Relaxed structures from a DFT study of Be on Al's site at the intrinsic stacking fault on (111) in Al (Fm-3m)

They can include metastable forms, forms that only their symmetry keeps from distorting, and reference structures, such as a clean host or a free molecule. Many lattices were held, and may come from another functional. Learned potentials proposed many of the starting structures, and made any amorphous part.

A periodic cell with the fault and a point defect at one site (131 Al and 1 Be atoms), relaxed in r2SCAN:
132
Lattice="8.4618 -4.8854 0 0 9.7708 0 0 0 25.3872" pbc="T T T"
Al 5.642 -3.257 2.287
Al 1.41 -0.814 2.287
Al 4.231 -0.814 2.288
Al 7.051 -0.815 2.287
Al 0 1.629 2.287
Al 2.821 1.629 2.287
Al 5.641 1.629 2.287
Al 1.41 4.072 2.288
Al 4.231 4.071 2.287
Al 7.051 4.071 2.288
Al 0 6.514 2.287
Al 2.82 6.514 2.287
Al 7.052 -4.072 4.596
Al 2.821 -1.628 4.596
Al 5.642 -1.629 4.596
Al 1.41 0.814 4.596
Al 4.231 0.814 4.596
Al 7.051 0.814 4.593
Al 0 3.257 4.596
Al 2.82 3.257 4.596
Al 5.64 3.256 4.596
Al 1.41 5.701 4.596
Al 4.231 5.7 4.593
Al 0 8.143 4.596
Al 4.232 -2.444 6.906
Al 7.056 -2.445 6.913
Al 0.002 0.001 6.914
Al 2.819 0.001 6.914
Al 5.642 0 6.906
Al 1.41 2.44 6.914
Al 4.226 2.44 6.913
Al 7.051 2.442 6.906
Al 0 4.886 6.906
Al 2.821 4.886 6.906
Al 5.64 4.885 6.906
Al 1.41 7.333 6.913
Al 5.649 -3.261 9.209
Al 1.41 -0.787 9.238
Al 4.235 -0.816 9.2
Al 7.059 -0.819 9.209
Al 0.023 1.615 9.238
Al 2.797 1.615 9.238
Al 5.633 1.624 9.209
Al 1.41 4.076 9.2
Al 4.223 4.066 9.209
Al 7.048 4.069 9.2
Al 0 6.523 9.209
Al 2.82 6.523 9.209
Al 7.099 -4.075 11.507
Al 2.8 -1.585 11.507
Al 5.643 -1.629 11.509
Be 1.41 0.814 11.461
Al 4.183 0.81 11.507
Al 7.051 0.814 11.51
Al 0.027 3.217 11.507
Al 2.793 3.217 11.507
Al 5.64 3.256 11.509
Al 1.41 5.701 11.509
Al 4.231 5.7 11.51
Al 0.02 8.186 11.507
Al 5.648 -3.261 13.82
Al 1.41 -0.786 13.785
Al 4.232 -0.815 13.826
Al 7.058 -0.818 13.82
Al 0.024 1.614 13.785
Al 2.796 1.614 13.785
Al 5.634 1.624 13.82
Al 1.41 4.073 13.826
Al 4.224 4.067 13.82
Al 7.05 4.07 13.826
Al 0 6.522 13.82
Al 2.821 6.522 13.82
Al 7.056 -4.069 16.129
Al 2.816 -1.625 16.129
Al 5.642 -1.629 16.133
Al 1.41 0.814 16.123
Al 4.226 0.816 16.129
Al 7.051 0.814 16.132
Al 0 3.252 16.129
Al 2.82 3.252 16.129
Al 5.64 3.256 16.133
Al 1.41 5.701 16.133
Al 4.231 5.7 16.132
Al 0.004 8.145 16.129
Al 4.23 -2.442 18.432
Al 7.052 -2.443 18.435
Al 0.001 0 18.435
Al 2.82 0 18.435
Al 5.64 0.001 18.432
Al 1.41 2.442 18.435
Al 4.231 2.443 18.435
Al 7.053 2.443 18.432
Al 0 4.884 18.432
Al 2.821 4.884 18.432
Al 5.642 4.886 18.432
Al 1.41 7.328 18.435
Al 5.641 -3.257 20.746
Al 1.41 -0.815 20.747
Al 4.231 -0.814 20.746
Al 7.051 -0.814 20.746
Al 0 1.629 20.747
Al 2.821 1.629 20.747
Al 5.642 1.629 20.746
Al 1.41 4.071 20.746
Al 4.231 4.072 20.746
Al 7.052 4.071 20.746
Al 0 6.513 20.746
Al 2.821 6.513 20.746
Al 7.051 -4.071 23.054
Al 2.821 -1.629 23.054
Al 5.641 -1.628 23.054
Al 1.41 0.814 23.055
Al 4.231 0.814 23.054
Al 7.051 0.814 23.055
Al 0 3.257 23.054
Al 2.821 3.257 23.054
Al 5.641 3.257 23.054
Al 1.41 5.7 23.054
Al 4.231 5.7 23.055
Al 0 8.142 23.054
Al 4.231 -2.442 25.365
Al 7.052 -2.443 25.364
Al 0 0 25.365
Al 2.821 0 25.365
Al 5.641 0 25.365
Al 1.41 2.443 25.365
Al 4.231 2.442 25.364
Al 7.051 2.443 25.365
Al 0 4.885 25.365
Al 2.82 4.885 25.365
Al 5.641 4.885 25.365
Al 1.41 7.329 25.364

A periodic cell with the fault and a point defect at one site (131 Al and 1 Be atoms), relaxed in r2SCAN:
132
Lattice="8.4618 -4.8854 0 0 9.7708 0 0 0 25.3872" pbc="T T T"
Al 5.641 -3.257 2.287
Al 1.41 -0.814 2.291
Al 4.231 -0.814 2.291
Al 7.053 -0.815 2.291
Al 0 1.628 2.291
Al 2.821 1.628 2.29
Al 5.641 1.628 2.291
Al 1.411 4.071 2.291
Al 4.231 4.071 2.291
Al 7.05 4.07 2.291
Al 0 6.514 2.287
Al 2.821 6.515 2.291
Al 7.051 -4.071 4.595
Al 2.821 -1.623 4.603
Al 5.642 -1.629 4.595
Al 1.412 0.815 4.603
Al 4.229 0.815 4.603
Al 7.052 0.814 4.595
Al 0.004 3.254 4.603
Al 2.821 3.255 4.603
Al 5.637 3.254 4.603
Al 1.41 5.7 4.595
Al 4.231 5.7 4.595
Al 0 8.142 4.595
Al 4.23 -2.434 6.906
Al 7.059 -2.447 6.906
Al 2.821 0.028 6.936
Al 5.645 -0.002 6.9
Al 1.434 2.429 6.936
Al 4.207 2.429 6.936
Al 7.044 2.439 6.906
Al 0.007 4.881 6.906
Al 2.821 4.89 6.9
Al 5.634 4.881 6.906
Al 8.458 4.883 6.9
Al 1.411 7.337 6.906
Be 2.821 1.628 9.149
Al 5.641 -3.257 9.197
Al 1.434 -0.772 9.193
Al 4.207 -0.772 9.193
Al 7.052 -0.815 9.196
Al 0.049 1.628 9.193
Al 5.593 1.628 9.193
Al 1.435 4.029 9.193
Al 4.206 4.029 9.193
Al 7.051 4.071 9.196
Al 0 6.514 9.197
Al 2.821 6.515 9.196
Al 7.059 -4.067 11.497
Al 5.634 -1.624 11.497
Al 8.461 -1.628 11.502
Al 1.435 0.829 11.458
Al 4.206 0.829 11.458
Al 7.044 0.818 11.497
Al 2.821 3.228 11.458
Al 5.642 3.258 11.502
Al 1.411 5.692 11.497
Al 4.23 5.692 11.497
Al 0.007 8.147 11.497
Al 2.821 8.141 11.502
Al 5.641 -3.257 13.822
Al 1.411 -0.809 13.818
Al 4.23 -0.809 13.818
Al 7.051 -0.814 13.822
Al 0.005 1.627 13.818
Al 2.821 1.628 13.811
Al 5.636 1.627 13.818
Al 1.414 4.068 13.818
Al 4.227 4.068 13.818
Al 7.052 4.072 13.822
Al 0 6.514 13.822
Al 2.821 6.513 13.822
Al 7.053 -4.07 16.136
Al 2.821 -1.628 16.135
Al 5.64 -1.628 16.136
Al 1.411 0.815 16.137
Al 4.23 0.815 16.137
Al 7.05 0.815 16.136
Al 0 3.257 16.135
Al 2.821 3.256 16.137
Al 5.641 3.257 16.135
Al 1.41 5.698 16.136
Al 4.231 5.698 16.136
Al 0.001 8.143 16.136
Al 4.231 -2.443 18.438
Al 7.051 -2.443 18.438
Al 0 0 18.438
Al 2.821 -0.001 18.439
Al 5.641 0 18.438
Al 1.41 2.443 18.439
Al 4.231 2.443 18.439
Al 7.051 2.443 18.438
Al 0 4.885 18.438
Al 2.821 4.885 18.438
Al 5.641 4.885 18.438
Al 1.41 7.328 18.438
Al 5.641 -3.257 20.751
Al 1.41 -0.814 20.751
Al 4.231 -0.814 20.751
Al 7.052 -0.814 20.751
Al 0 1.628 20.751
Al 2.821 1.628 20.751
Al 5.642 1.628 20.751
Al 1.41 4.072 20.751
Al 4.231 4.072 20.751
Al 7.051 4.071 20.751
Al 0 6.514 20.751
Al 2.821 6.514 20.751
Al 7.052 -4.071 23.059
Al 2.821 -1.628 23.059
Al 5.641 -1.628 23.059
Al 1.41 0.814 23.059
Al 4.231 0.814 23.059
Al 7.051 0.814 23.059
Al 0 3.257 23.059
Al 2.821 3.257 23.059
Al 5.641 3.257 23.059
Al 1.411 5.699 23.059
Al 4.231 5.699 23.059
Al 0 8.143 23.059
Al 4.23 -2.442 25.369
Al 7.052 -2.442 25.369
Al 0 0 25.369
Al 2.821 0 25.368
Al 5.641 0 25.369
Al 1.41 2.443 25.368
Al 4.231 2.443 25.368
Al 7.051 2.443 25.369
Al 0 4.885 25.369
Al 2.821 4.886 25.369
Al 5.641 4.885 25.369
Al 1.411 7.328 25.369

A periodic cell with the fault and a point defect at one site (131 Al and 1 Be atoms), relaxed in r2SCAN:
132
Lattice="8.4618 -4.8854 0 0 9.7708 0 0 0 25.3872" pbc="T T T"
Al 5.646 -3.26 2.299
Al 1.408 -0.813 2.3
Al 4.232 -0.815 2.291
Al 7.051 -0.813 2.291
Al 0 1.626 2.3
Al 2.815 1.625 2.299
Al 5.64 1.628 2.291
Al 1.41 4.072 2.291
Al 4.23 4.071 2.291
Al 7.054 4.072 2.3
Al 0 6.52 2.299
Al 2.821 6.513 2.291
Al 7.076 -4.085 4.632
Al 2.824 -1.63 4.591
Al 5.648 -1.633 4.596
Al 1.386 0.8 4.632
Al 4.223 0.81 4.596
Al 7.052 0.823 4.596
Al 0 3.261 4.591
Al 2.813 3.252 4.596
Al 5.638 3.255 4.591
Al 1.41 5.708 4.596
Al 4.238 5.696 4.596
Al 0 8.171 4.632
Al 7.075 -2.484 6.893
Al 4.231 -2.443 6.894
Be 0 0 6.896
Al 2.773 0 6.893
Al 5.641 0 6.894
Al 1.387 2.402 6.893
Al 4.231 2.443 6.894
Al 7.075 2.483 6.893
Al 0 4.885 6.894
Al 2.821 4.885 6.894
Al 5.688 4.886 6.893
Al 1.386 7.369 6.893
Al 1.385 -0.799 9.145
Al 0 1.599 9.145
Al 7.077 4.086 9.145
Al 5.638 -3.255 9.188
Al 4.222 -0.81 9.182
Al 7.052 -0.824 9.182
Al 2.824 1.63 9.188
Al 5.649 1.634 9.182
Al 1.409 4.062 9.182
Al 4.239 4.075 9.182
Al 0 6.51 9.188
Al 2.813 6.519 9.182
Al 7.054 -4.072 11.487
Al 2.815 -1.625 11.488
Al 5.641 -1.628 11.497
Al 1.408 0.813 11.487
Al 4.231 0.814 11.497
Al 7.051 0.814 11.497
Al 0 3.25 11.488
Al 2.821 3.257 11.497
Al 5.647 3.26 11.488
Al 1.411 5.699 11.497
Al 4.23 5.7 11.497
Al 0 8.145 11.487
Al 5.642 -3.258 13.823
Al 1.41 -0.814 13.822
Al 4.23 -0.814 13.822
Al 7.052 -0.815 13.822
Al 0 1.628 13.822
Al 2.82 1.628 13.823
Al 5.642 1.63 13.822
Al 1.409 4.07 13.822
Al 4.232 4.071 13.822
Al 7.052 4.071 13.822
Al 0 6.515 13.823
Al 2.82 6.515 13.822
Al 7.051 -4.071 16.139
Al 2.82 -1.628 16.139
Al 5.641 -1.628 16.139
Al 1.411 0.815 16.139
Al 4.231 0.814 16.139
Al 7.052 0.814 16.139
Al 0 3.257 16.139
Al 2.821 3.257 16.139
Al 5.641 3.257 16.139
Al 1.41 5.699 16.139
Al 4.231 5.7 16.139
Al 0 8.142 16.139
Al 4.231 -2.443 18.442
Al 7.051 -2.442 18.441
Al 0 0 18.442
Al 2.821 0 18.441
Al 5.641 0 18.442
Al 1.41 2.443 18.441
Al 4.231 2.443 18.442
Al 7.051 2.442 18.441
Al 0 4.886 18.442
Al 2.821 4.885 18.442
Al 5.641 4.885 18.441
Al 1.411 7.328 18.441
Al 5.642 -3.257 20.754
Al 1.411 -0.814 20.754
Al 4.231 -0.814 20.755
Al 7.052 -0.814 20.755
Al 0 1.629 20.754
Al 2.82 1.628 20.754
Al 5.641 1.629 20.755
Al 1.41 4.071 20.755
Al 4.231 4.071 20.755
Al 7.051 4.071 20.754
Al 0 6.514 20.754
Al 2.821 6.514 20.755
Al 7.051 -4.071 23.063
Al 2.821 -1.629 23.064
Al 5.641 -1.629 23.063
Al 1.411 0.814 23.063
Al 4.23 0.814 23.063
Al 7.052 0.815 23.063
Al 0 3.257 23.064
Al 2.82 3.256 23.063
Al 5.641 3.257 23.064
Al 1.41 5.7 23.063
Al 4.231 5.7 23.063
Al 0 8.142 23.063
Al 4.232 -2.443 25.372
Al 7.052 -2.443 25.373
Al 0 0 25.373
Al 2.82 0 25.373
Al 5.641 0 25.37
Al 1.41 2.443 25.373
Al 4.23 2.442 25.372
Al 7.051 2.443 25.373
Al 0 4.887 25.372
Al 2.821 4.885 25.37
Al 5.642 4.885 25.373
Al 1.41 7.329 25.373

A periodic cell with the fault and a point defect at one site (131 Al and 1 Be atoms), relaxed in r2SCAN:
132
Lattice="8.4618 -4.8854 0 0 9.7708 0 0 0 25.3872" pbc="T T T"
Al 2.821 0.029 0.022
Al 1.435 2.428 0.022
Al 4.206 2.428 0.022
Al 5.641 -3.257 2.281
Al 1.434 -0.773 2.281
Al 4.207 -0.773 2.281
Al 7.051 -0.814 2.281
Al 0.047 1.628 2.281
Be 2.821 1.628 2.283
Al 5.594 1.628 2.281
Al 1.434 4.03 2.281
Al 4.207 4.03 2.281
Al 7.052 4.071 2.281
Al 0 6.514 2.281
Al 2.821 6.514 2.281
Al 1.435 0.829 4.539
Al 4.206 0.829 4.539
Al 2.821 3.228 4.539
Al 7.059 -4.068 4.574
Al 5.634 -1.624 4.574
Al 8.459 -1.627 4.58
Al 7.044 0.818 4.574
Al 5.644 3.259 4.58
Al 1.411 5.691 4.574
Al 4.23 5.691 4.574
Al 0.007 8.147 4.574
Al 2.821 8.139 4.58
Al 4.231 -2.444 6.884
Al 7.051 -2.442 6.884
Al 0.005 0.003 6.876
Al 2.821 0.003 6.875
Al 5.636 0.003 6.876
Al 1.413 2.441 6.875
Al 4.229 2.441 6.875
Al 7.052 2.443 6.884
Al -0.001 4.886 6.884
Al 2.821 4.879 6.876
Al 5.642 4.886 6.884
Al 1.41 7.327 6.884
Al 5.641 -3.257 9.186
Al 1.411 -0.814 9.183
Al 4.23 -0.814 9.183
Al 7.05 -0.813 9.183
Al 0 1.629 9.183
Al 2.821 1.628 9.182
Al 5.641 1.629 9.183
Al 1.41 4.071 9.183
Al 4.231 4.071 9.183
Al 7.053 4.072 9.183
Al 0 6.514 9.186
Al 2.821 6.512 9.183
Al 7.052 -4.071 11.5
Al 2.821 -1.629 11.499
Al 5.641 -1.628 11.5
Al 1.41 0.814 11.499
Al 4.231 0.814 11.499
Al 7.051 0.814 11.5
Al 0 3.257 11.499
Al 2.821 3.258 11.499
Al 5.641 3.257 11.499
Al 1.411 5.699 11.5
Al 4.231 5.699 11.5
Al 0 8.143 11.5
Al 5.641 -3.257 13.83
Al 1.41 -0.814 13.829
Al 4.231 -0.814 13.829
Al 7.052 -0.814 13.829
Al 0 1.629 13.829
Al 2.821 1.628 13.83
Al 5.641 1.629 13.829
Al 1.41 4.071 13.829
Al 4.231 4.071 13.829
Al 7.051 4.071 13.829
Al 0 6.514 13.83
Al 2.821 6.514 13.829
Al 7.052 -4.071 16.147
Al 2.821 -1.628 16.146
Al 5.641 -1.628 16.147
Al 1.41 0.814 16.146
Al 4.231 0.814 16.146
Al 7.051 0.814 16.147
Al 0 3.257 16.146
Al 2.821 3.257 16.146
Al 5.641 3.257 16.146
Al 1.411 5.699 16.147
Al 4.231 5.699 16.147
Al 0 8.143 16.147
Al 4.23 -2.442 18.45
Al 7.052 -2.443 18.45
Al 2.821 0 18.45
Al 1.41 2.443 18.45
Al 4.231 2.443 18.45
Al 7.051 2.443 18.45
Al 0 4.885 18.45
Al 5.641 4.885 18.45
Al 1.411 7.328 18.45
Al 0 0 18.451
Al 5.642 0 18.451
Al 2.821 4.886 18.451
Al 5.641 -3.257 20.76
Al 1.41 -0.814 20.763
Al 4.231 -0.814 20.763
Al 7.053 -0.815 20.763
Al 0 1.628 20.763
Al 2.821 1.628 20.763
Al 5.641 1.628 20.763
Al 1.411 4.071 20.763
Al 4.23 4.071 20.763
Al 7.05 4.07 20.763
Al 0 6.514 20.76
Al 2.821 6.516 20.763
Al 7.051 -4.072 23.067
Al 2.821 -1.622 23.075
Al 5.642 -1.629 23.067
Al 1.413 0.816 23.077
Al 4.228 0.816 23.077
Al 7.052 0.814 23.067
Al 0.006 3.254 23.075
Al 2.821 3.254 23.077
Al 5.636 3.254 23.075
Al 1.41 5.701 23.067
Al 4.231 5.701 23.067
Al -0.001 8.142 23.067
Al 4.23 -2.434 25.374
Al 7.059 -2.446 25.374
Al 5.644 -0.002 25.368
Al 7.044 2.439 25.374
Al 0.007 4.881 25.374
Al 2.821 4.889 25.368
Al 5.634 4.881 25.374
Al 8.459 4.884 25.368
Al 1.411 7.337 25.374

A periodic cell with the fault and a point defect at one site (131 Al and 1 Be atoms), relaxed in r2SCAN:
132
Lattice="8.4618 -4.8854 0 0 9.7708 0 0 0 25.3872" pbc="T T T"
Al 1.385 -0.8 2.235
Al 0 1.599 2.235
Al 7.077 4.086 2.235
Al 5.638 -3.255 2.275
Al 4.223 -0.81 2.269
Al 7.052 -0.823 2.269
Al 2.824 1.63 2.275
Al 5.648 1.633 2.269
Al 1.41 4.063 2.269
Al 4.238 4.075 2.269
Al 0 6.51 2.275
Al 2.814 6.519 2.269
Al 7.054 -4.073 4.566
Al 2.815 -1.625 4.567
Al 5.64 -1.628 4.575
Al 1.408 0.813 4.566
Al 4.232 0.815 4.575
Al 7.052 0.813 4.575
Al 0 3.25 4.567
Al 2.822 3.257 4.575
Al 5.647 3.26 4.567
Al 1.41 5.699 4.575
Al 4.23 5.7 4.575
Al 0 8.145 4.566
Al 4.229 -2.442 6.884
Al 7.051 -2.443 6.883
Al 0 0 6.883
Al 2.82 0 6.883
Al 5.641 0 6.887
Al 1.41 2.442 6.883
Al 4.232 2.444 6.884
Al 7.052 2.443 6.883
Al 0 4.884 6.884
Al 2.821 4.885 6.887
Al 5.641 4.886 6.883
Al 1.41 7.328 6.883
Al 5.641 -3.257 9.186
Al 1.411 -0.814 9.187
Al 4.23 -0.814 9.187
Al 7.052 -0.815 9.187
Al 0 1.629 9.187
Al 2.821 1.629 9.186
Al 5.641 1.629 9.187
Al 1.41 4.071 9.187
Al 4.231 4.071 9.187
Al 7.051 4.071 9.187
Al 0 6.513 9.186
Al 2.82 6.514 9.187
Al 7.051 -4.071 11.504
Al 2.82 -1.628 11.504
Al 5.641 -1.629 11.504
Al 1.41 0.814 11.504
Al 4.231 0.814 11.504
Al 7.052 0.814 11.504
Al 0 3.256 11.504
Al 2.821 3.257 11.504
Al 5.642 3.257 11.504
Al 1.41 5.7 11.504
Al 4.231 5.7 11.504
Al 0 8.142 11.504
Al 5.642 -3.257 13.834
Al 1.41 -0.814 13.834
Al 4.231 -0.814 13.834
Al 7.052 -0.814 13.834
Al 0 1.628 13.834
Al 2.82 1.628 13.834
Al 5.641 1.629 13.834
Al 1.41 4.071 13.834
Al 4.231 4.071 13.834
Al 7.051 4.071 13.834
Al 0 6.514 13.834
Al 2.821 6.514 13.834
Al 7.051 -4.071 16.151
Al 2.821 -1.629 16.152
Al 5.641 -1.629 16.151
Al 1.411 0.814 16.151
Al 4.23 0.814 16.151
Al 7.052 0.815 16.151
Al 0 3.257 16.152
Al 2.82 3.256 16.151
Al 5.641 3.257 16.152
Al 1.41 5.7 16.151
Al 4.231 5.7 16.151
Al 0 8.142 16.151
Al 4.232 -2.444 18.454
Al 7.052 -2.443 18.454
Al 0 0 18.455
Al 2.82 0 18.454
Al 5.641 0 18.451
Al 1.41 2.443 18.454
Al 4.229 2.442 18.454
Al 7.051 2.443 18.454
Al 0 4.887 18.454
Al 2.821 4.885 18.451
Al 5.641 4.885 18.454
Al 1.41 7.329 18.454
Al 5.647 -3.26 20.771
Al 1.408 -0.813 20.772
Al 4.232 -0.815 20.763
Al 7.052 -0.813 20.763
Al 0 1.626 20.772
Al 2.815 1.625 20.771
Al 5.64 1.628 20.763
Al 1.41 4.072 20.763
Al 4.23 4.071 20.763
Al 7.054 4.073 20.772
Al 0 6.52 20.771
Al 2.822 6.514 20.763
Al 7.077 -4.086 23.103
Al 2.824 -1.63 23.063
Al 5.648 -1.633 23.069
Al 1.385 0.8 23.103
Al 4.223 0.81 23.069
Al 7.052 0.823 23.069
Al 0 3.26 23.063
Al 2.814 3.252 23.069
Al 5.638 3.255 23.063
Al 1.41 5.708 23.069
Al 4.238 5.696 23.069
Al 0 8.171 23.103
Al 7.075 -2.484 25.363
Al 4.231 -2.443 25.363
Be 0 0 25.363
Al 2.773 0 25.363
Al 5.641 0 25.363
Al 1.387 2.402 25.363
Al 4.231 2.443 25.363
Al 7.075 2.484 25.363
Al 0 4.885 25.363
Al 2.821 4.885 25.363
Al 5.689 4.885 25.363
Al 1.387 7.369 25.363
